Relaxed surfaces of ScTi2Pb (Cmcm)

Miller indices refer to the conventional cell with roughly a = 4.1 Å, b = 19.6 Å, c = 4.1 Å. A slab's termination, or an adsorbate's site, needn't be the most stable one. Unless it was free, the lattice is the bulk crystal's, which may come from another functional.

A (010) slab (4 Pb, 4 Sc and 8 Ti atoms), relaxed in PBEsol:
16
Lattice="4.0818 0 0 0 4.0637 0 0 0 32.1602" pbc="T T F"
Sc 0 1.016 7.65
Pb 2.041 3.048 7.904
Ti 2.041 1.016 10.197
Ti 0 3.048 10.176
Ti 0 1.016 12.141
Ti 2.041 3.048 12.103
Pb 2.041 1.016 14.307
Sc 0 3.048 14.863
Sc 2.041 1.016 17.297
Pb 0 3.048 17.854
Ti 2.041 3.048 20.019
Ti 0 1.016 20.057
Ti 2.041 1.016 21.984
Ti 0 3.048 21.963
Pb 0 1.016 24.256
Sc 2.041 3.048 24.51

A (111) slab (8 Pb, 8 Sc and 16 Ti atoms), relaxed in PBEsol:
32
Lattice="5.7598 0 0 1.4463 9.952 0 0 0 25.1553" pbc="T T F"
Ti 2.088 9.538 7.72
Ti 5.142 9.554 7.726
Pb 0.708 3.189 7.809
Sc 3.586 3.848 8.225
Pb 3.597 7.021 8.188
Sc 6.477 6.427 8.436
Ti 2.16 1.115 9.323
Ti 5.031 1.176 9.389
Ti 2.137 8.879 10.318
Ti 5.022 8.893 10.333
Sc 0.706 3.575 10.922
Pb 3.576 3.09 11.05
Sc 3.579 6.021 11.124
Pb 6.46 6.486 11.369
Ti 2.144 0.666 12.047
Ti 5.024 0.66 12.084
Ti 2.157 8.458 13.071
Ti 5.036 8.452 13.109
Pb 0.721 2.633 13.786
Sc 3.601 3.098 14.031
Pb 3.604 6.029 14.105
Sc 6.474 5.544 14.233
Ti 2.159 0.225 14.823
Ti 5.043 0.239 14.838
Ti 2.149 7.943 15.766
Ti 5.021 8.004 15.833
Sc 0.703 2.691 16.719
Sc 3.595 5.271 16.93
Pb 3.583 2.097 16.967
Pb 6.472 5.929 17.346
Ti 3.484 9.516 17.429
Ti 6.539 9.533 17.435

A (131) slab (8 Pb, 8 Sc and 16 Ti atoms), relaxed in PBEsol:
32
Lattice="5.7598 0 0 -1.4207 10.7531 0 0 0 24.2358" pbc="T T F"
Pb 3.584 4.801 7.227
Sc 0.709 5.321 7.808
Ti 2.103 2.369 8.108
Ti 5.047 2.37 8.095
Pb 0.734 8.253 8.465
Ti 0.679 0.03 8.603
Ti 3.612 0.05 8.608
Sc 3.611 7.533 8.616
Sc 3.595 4.243 10.246
Pb 0.714 3.755 10.275
Ti 2.146 1.198 10.629
Ti 5.058 1.209 10.656
Ti 2.163 9.588 11.048
Sc 0.727 6.589 11.061
Ti -0.702 9.571 11.053
Pb 3.61 6.963 11.448
Pb 3.596 2.633 12.787
Ti 2.149 0.025 13.183
Ti 5.043 0.008 13.188
Sc 0.719 3.007 13.175
Ti -0.7 8.398 13.607
Ti 2.148 8.387 13.58
Sc 3.611 5.353 13.99
Pb 0.733 5.841 13.961
Sc 3.595 2.063 15.619
Ti 3.594 9.546 15.628
Ti 0.767 9.566 15.633
Pb 0.712 1.343 15.77
Ti -0.656 7.227 16.128
Ti 2.159 7.226 16.141
Sc 0.738 4.275 16.428
Pb 3.622 4.795 17.009

A (151) slab (10 Pb, 10 Sc and 20 Ti atoms), relaxed in PBEsol:
40
Lattice="5.7598 0 0 1.4719 12.1985 0 0 0 25.0871" pbc="T T F"
Sc 6.523 9.981 7.531
Pb 3.648 10.225 7.559
Pb 3.609 5.453 7.73
Ti 0.678 0.516 8.111
Ti 3.647 0.548 8.123
Ti 2.132 2.901 8.087
Ti 5.084 2.902 8.073
Sc 0.736 5.812 8.394
Sc 3.616 7.901 9.527
Pb 6.497 8.394 9.952
Ti 2.15 1.202 10.339
Ti 2.184 10.994 10.252
Ti 5.065 11.015 10.268
Ti 5.058 1.223 10.385
Pb 0.729 3.795 10.47
Sc 3.609 4.241 10.595
Sc 6.491 6.298 11.988
Pb 3.615 6.67 12.286
Ti 2.17 9.299 12.499
Ti 5.063 9.282 12.499
Ti 3.615 11.716 12.588
Ti 6.508 11.698 12.588
Pb 3.591 2.13 12.801
Sc 0.715 2.502 13.099
Sc 3.597 4.559 14.492
Pb 0.717 5.004 14.617
Ti 2.148 7.576 14.702
Ti 5.056 7.597 14.748
Ti 3.613 9.983 14.819
Ti 6.494 10.004 14.836
Pb 0.709 0.405 15.135
Sc 3.59 0.898 15.56
Sc 0.71 2.987 16.694
Ti 2.122 5.897 17.014
Ti 5.074 5.898 17
Ti 3.559 8.251 16.964
Ti 6.528 8.283 16.976
Pb 3.597 3.346 17.357
Pb 5.03 10.772 17.528
Sc 2.155 11.017 17.556

A (110) slab (6 Pb, 6 Sc and 12 Ti atoms), relaxed in PBEsol with the first 8 atoms held:
24
Lattice="4.0637 0 0 0 10.0566 0 0 0 26.2839" pbc="T T F"
Pb 1.016 6.557 11.447
Ti 3.048 8.711 11.893
Ti 1.016 0.517 12.279
Pb 3.048 2.671 12.726
Sc 3.048 5.599 13.333
Ti 1.016 8.274 13.887
Ti 3.048 0.125 14.283
Sc 1.016 2.801 14.837
Pb 1.016 7.73 7.201
Ti 3.048 9.427 8.162
Ti 1.016 1.373 8.53
Pb 3.048 3.459 8.491
Sc 3.048 6.525 9.206
Ti 1.016 9.068 9.967
Ti 3.048 0.999 10.35
Sc 1.016 3.613 10.728
Pb 1.016 5.677 15.461
Ti 3.048 7.849 15.746
Ti 1.016 9.847 16.158
Pb 3.048 1.999 16.996
Sc 3.048 5.077 17.463
Ti 1.016 7.56 17.687
Ti 3.048 9.295 17.872
Sc 1.016 0.733 18.978

A (023) slab (16 Pb, 16 Sc and 32 Ti atoms), relaxed in PBEsol:
64
Lattice="4.0818 0 0 -2.0409 29.8201 0 0 0 25.9747" pbc="T T F"
Sc 0 2.184 7.224
Pb 0 12.588 7.821
Ti 2.041 0.522 8.21
Pb 0 26.514 8.256
Ti 2.041 28.511 8.391
Ti 2.041 10.943 8.72
Sc 0 23.422 8.89
Sc 2.041 6.545 8.978
Ti 0 9.023 8.975
Pb 2.041 3.304 9.161
Pb 2.041 16.91 9.511
Ti 2.041 20.894 9.509
Ti 0 18.903 9.775
Sc 2.041 13.787 9.886
Ti 0 1.085 9.951
Ti 0 28.847 10.294
Sc 2.041 26.314 10.524
Ti 0 11.173 10.565
Ti 2.041 9.15 10.835
Pb 2.041 23.392 10.941
Pb 0 6.964 10.999
Sc 0 4.023 11.253
Ti 0 21.226 11.324
Ti 2.041 19.208 11.611
Ti 2.041 1.37 11.791
Sc 0 16.598 11.771
Pb 0 13.676 12.096
Ti 2.041 29.24 12.245
Ti 2.041 11.441 12.456
Pb 0 27.056 12.591
Ti 0 9.451 12.735
Sc 0 24.164 12.892
Sc 2.041 6.764 13.083
Ti 2.041 21.477 13.24
Pb 2.041 3.872 13.384
Ti 0 19.487 13.519
Ti 0 1.688 13.73
Pb 2.041 17.252 13.879
Sc 2.041 14.329 14.204
Ti 0 29.557 14.183
Ti 0 11.719 14.364
Ti 2.041 9.702 14.651
Sc 2.041 26.904 14.722
Pb 0 7.536 15.034
Pb 2.041 23.964 14.975
Ti 0 21.778 15.14
Ti 2.041 19.755 15.41
Sc 0 4.613 15.45
Ti 2.041 2.08 15.681
Ti 0 0.023 16.023
Sc 0 17.141 16.088
Ti 2.041 12.025 16.2
Ti 0 10.034 16.466
Pb 0 14.018 16.464
Pb 0 27.624 16.814
Ti 2.041 21.905 17
Sc 0 24.383 16.997
Sc 2.041 7.506 17.085
Ti 0 19.985 17.255
Ti 0 2.417 17.584
Pb 2.041 4.414 17.719
Ti 2.041 0.585 17.765
Pb 2.041 18.34 18.154
Sc 2.041 28.744 18.75

A (001) slab (6 Pb, 6 Sc and 12 Ti atoms), relaxed in PBEsol:
24
Lattice="4.0818 0 0 -2.0409 9.8473 0 0 0 25.0593" pbc="T T F"
Pb 0 6.761 7.181
Sc 0 3.605 7.511
Ti 2.041 0.959 7.696
Ti 2.041 8.781 7.679
Sc 2.041 6.208 9.35
Pb 2.041 3.219 9.515
Ti 0 8.862 9.528
Ti 0 1.02 9.565
Ti 2.041 0.985 11.542
Pb 0 6.668 11.475
Ti 2.041 8.868 11.541
Sc 0 3.726 11.552
Ti 0 0.979 13.519
Sc 2.041 6.121 13.507
Ti 0 8.863 13.517
Pb 2.041 3.18 13.585
Ti 2.041 0.985 15.531
Pb 0 6.628 15.544
Ti 2.041 8.827 15.495
Sc 0 3.639 15.709
Ti 0 1.067 17.38
Ti 0 8.888 17.363
Sc 2.041 6.242 17.549
Pb 2.041 3.086 17.878

A (311) slab (16 Pb, 16 Sc and 32 Ti atoms), relaxed in PBEsol:
64
Lattice="10.8466 0 0 5.5111 11.6969 0 0 0 25.0405" pbc="T T F"
Pb 10.359 3.631 7.215
Sc 2.857 0.352 7.484
Ti 7.699 4.502 8.107
Ti 5.265 10.523 8.104
Pb 4.947 5.369 8.27
Pb 9.984 9.78 8.389
Ti 8.847 7.009 8.557
Ti 11.306 1.312 8.725
Sc 12.778 11.302 8.709
Sc 2.147 4.168 8.769
Ti 6.236 7.922 9.082
Ti 8.781 2.335 9.377
Pb 14.249 8.899 9.495
Ti 7.282 10.537 9.656
Sc 5.676 2.923 9.792
Ti 9.865 4.842 9.791
Sc 11.487 7.765 9.942
Pb 2.966 1.703 10.079
Ti 7.271 5.746 10.406
Ti 15.469 11.632 10.516
Ti 8.414 8.309 10.831
Sc 4.079 6.418 10.972
Ti 10.999 2.558 11.095
Sc 10.08 11.159 11.098
Pb 7.16 0.854 11.296
Pb 12.246 5.283 11.412
Ti 5.755 9.218 11.482
Ti 8.422 3.548 11.781
Ti 1.326 0.176 12.067
Ti 9.459 6.094 12.194
Sc 13.408 9.9 12.306
Pb 5.626 4.339 12.414
Pb 10.746 8.751 12.626
Sc 2.963 3.19 12.734
Ti 6.912 6.996 12.847
Ti 9.534 1.217 12.974
Ti 7.949 9.542 13.26
Ti 10.616 3.872 13.559
Pb 4.125 7.807 13.628
Pb 3.7 0.539 13.745
Sc 6.291 1.93 13.943
Ti 5.372 10.532 13.945
Sc 12.292 6.671 14.069
Ti 7.957 4.781 14.209
Ti 0.902 1.458 14.524
Ti 9.1 7.343 14.634
Pb 13.405 11.386 14.961
Sc 4.884 5.325 15.098
Ti 6.506 8.247 15.249
Sc 10.695 10.167 15.248
Ti 9.09 2.552 15.385
Pb 2.122 4.191 15.546
Ti 7.59 10.754 15.664
Ti 10.135 5.168 15.959
Ti 10.4 0.081 16.315
Sc 3.593 1.787 16.331
Sc 14.224 8.922 16.271
Ti 7.524 6.081 16.483
Pb 6.388 3.31 16.651
Pb 11.424 7.721 16.771
Ti 11.106 2.567 16.937
Ti 8.672 8.587 16.934
Sc 8.003 1.041 17.556
Pb 6.012 9.458 17.826

A (043) slab (16 Pb, 16 Sc and 32 Ti atoms), relaxed in PBEsol:
64
Lattice="4.0818 0 0 -2.0409 30.6395 0 0 0 26.3672" pbc="T T F"
Pb 0 10.978 7.158
Sc 0 0.883 7.946
Ti 2.041 9.49 8.318
Pb 2.041 21.749 8.414
Ti 0 7.723 8.941
Sc 2.041 12.36 8.996
Ti 0 30.023 9.15
Sc 2.041 5.382 9.291
Ti 2.041 28.262 9.542
Ti 0 20.258 9.558
Pb 0 26.314 9.596
Pb 2.041 2.25 9.737
Ti 0 10.098 10.123
Ti 2.041 18.383 10.108
Sc 0 23.249 10.252
Sc 0 15.963 10.488
Ti 0 0.167 10.794
Ti 2.041 8.18 10.773
Pb 0 12.902 11.089
Pb 0 6.064 11.277
Ti 2.041 20.754 11.334
Ti 0 28.796 11.419
Sc 0 3.183 11.751
Ti 0 18.819 11.917
Sc 2.041 26.329 11.899
Ti 2.041 10.722 11.973
Pb 2.041 23.465 12.444
Pb 2.041 16.711 12.469
Ti 2.041 0.679 12.553
Ti 0 8.783 12.595
Sc 2.041 13.855 12.982
Ti 0 21.302 13.116
Ti 2.041 29.405 13.252
Sc 2.041 6.212 13.386
Ti 0 11.284 13.772
Ti 2.041 19.388 13.814
Pb 2.041 3.356 13.898
Pb 0 27.241 13.924
Ti 2.041 9.345 14.394
Ti 0 1.248 14.45
Sc 0 24.377 14.468
Sc 0 16.884 14.616
Ti 2.041 21.91 14.949
Ti 0 29.953 15.033
Pb 0 14.003 15.09
Pb 0 7.165 15.278
Ti 2.041 11.887 15.594
Ti 0 19.9 15.573
Sc 0 4.104 15.879
Sc 2.041 27.457 16.115
Ti 0 9.969 16.244
Ti 2.041 1.684 16.259
Pb 2.041 17.817 16.631
Ti 0 22.444 16.825
Pb 2.041 24.393 16.771
Ti 2.041 30.448 16.809
Sc 2.041 14.685 17.076
Ti 2.041 20.684 17.217
Sc 2.041 7.707 17.371
Ti 0 12.344 17.426
Ti 2.041 10.577 18.049
Pb 0 28.957 17.954
Sc 0 19.184 18.422
Pb 0 9.089 19.209
